Relaxed crystal structures

WO2 (I41/amd), relaxed in r2SCAN:
{"group": "I4_1/amd", "origin": 1, "cell": {"a": 3.963, "c": 8.204}, "sites": [["W", "4a", 0, 0, 0], ["O", "8e", 0, 0, 0.2554]]}

ReO2 (C2/c), relaxed in r2SCAN:
{"group": "C2/c", "cell": {"a": 5.662, "b": 5.713, "c": 4.613, "beta": 117.96}, "sites": [["Re", "4e", 0, 0.0969, 0.25], ["O", "8f", 0.2431, 0.1482, 0.7265]]}
